Relaxed surfaces of HgGaSbTe (R3m)

Miller indices refer to the conventional cell with roughly a = 4.5 Å, c = 22.5 Å. A slab's termination, or an adsorbate's site, needn't be the most stable one. Unless it was free, the lattice is the bulk crystal's, which may come from another functional.

A (11-20) slab (7 Ga, 7 Hg, 7 Sb and 7 Te atoms), relaxed in r2SCAN+rVV10:
28
Lattice="7.6593 0 0 2.5531 7.4033 0 0 0 27.5463" pbc="T T F"
Te 5.104 6.107 6.78
Sb 7.775 2.896 6.96
Hg 0.29 0.253 7.587
Ga 5.421 3.724 7.756
Hg 6.299 7.319 9.071
Ga 8.819 3.533 9.317
Te 8.884 6.178 9.348
Sb 3.702 2.655 9.43
Te 5.079 6.137 11.468
Hg 7.642 0.001 11.583
Sb 7.605 2.731 11.568
Ga 5.04 3.483 11.605
Sb 3.738 2.676 13.773
Ga 8.867 3.539 13.773
Te 8.882 6.178 13.773
Hg 6.273 7.334 13.773
Ga 5.04 3.483 15.941
Hg 7.642 0.001 15.963
Sb 7.605 2.731 15.978
Te 5.079 6.137 16.078
Sb 3.702 2.655 18.116
Ga 8.819 3.533 18.23
Te 8.884 6.178 18.198
Hg 6.299 7.319 18.475
Ga 5.421 3.724 19.79
Hg 0.29 0.253 19.959
Sb 7.775 2.896 20.586
Te 5.104 6.107 20.766

A (01-18) slab (7 Ga, 7 Hg, 7 Sb and 7 Te atoms), relaxed in r2SCAN+rVV10 with the first 12 atoms held:
28
Lattice="4.4221 0 0 0 12.6136 0 0 0 28.018" pbc="T T F"
Te 0 1.775 11.636
Ga 2.211 9.739 11.745
Sb 0 8.235 11.846
Hg 2.211 3.535 11.887
Te 2.211 11.288 13.883
Ga 0 6.638 13.993
Hg 0 0.434 14.135
Sb 2.211 5.134 14.093
Te 0 8.188 16.131
Ga 2.211 3.537 16.241
Sb 0 2.033 16.341
Hg 2.211 9.947 16.383
Te 0 7.95 6.799
Sb 0 1.64 7.266
Hg 2.211 9.37 7.713
Ga 2.211 2.872 8.049
Te 2.211 5.04 9.446
Hg 0 6.941 9.401
Ga 0 0.183 9.489
Sb 2.211 11.31 9.627
Te 2.211 5.141 18.384
Ga 0 0.464 18.505
Sb 2.211 11.604 18.527
Hg 0 7.008 18.735
Hg 2.211 3.062 20.133
Ga 2.211 9.621 20.242
Te 0 1.596 20.927
Sb 0 8.42 21.084

A (01-15) slab (5 Ga, 5 Hg, 5 Sb and 5 Te atoms), relaxed in r2SCAN+rVV10 with the first 8 atoms held:
20
Lattice="4.4221 0 0 2.211 9.7749 0 0 0 27.6062" pbc="T T F"
Hg 4.422 9.562 11.605
Te 2.211 7.792 11.765
Ga 4.422 3.292 12.941
Sb 2.211 1.851 13.384
Hg 2.211 7.062 14.506
Te 4.422 5.292 14.665
Ga 2.211 0.791 15.842
Sb 2.211 9.126 16.285
Sb 2.211 6.454 7.427
Ga 4.422 7.814 7.844
Te 2.211 0.524 8.536
Hg 4.422 2.122 9.186
Ga 2.211 5.805 10.013
Sb 4.422 4.422 10.56
Te 2.211 2.878 17.437
Hg 4.422 4.783 17.579
Ga 2.211 7.982 18.765
Sb 4.422 6.668 19.478
Hg 2.211 1.24 19.629
Te 4.422 0.067 20.749

A (10-11) slab (4 Ga, 4 Hg, 4 Sb and 4 Te atoms), relaxed in r2SCAN+rVV10 with the first 6 atoms held:
16
Lattice="4.4221 0 0 -2.211 7.5126 0 0 0 27.9078" pbc="T T F"
Ga 0 3.929 11.363
Sb 2.211 3.356 12.757
Hg 2.211 0.67 13.22
Te 2.211 7.182 14.688
Ga 2.211 4.579 15.137
Sb 0 4.007 16.531
Te 2.211 5.88 6.753
Ga 2.211 3.801 8.122
Sb 0 2.603 9.032
Hg 2.211 7.265 9.143
Te 0 6.54 10.867
Hg 0 1.328 16.954
Te 2.211 0.15 18.397
Ga 0 5.026 19.026
Hg 2.211 2.293 20.022
Sb 2.211 4.882 20.578
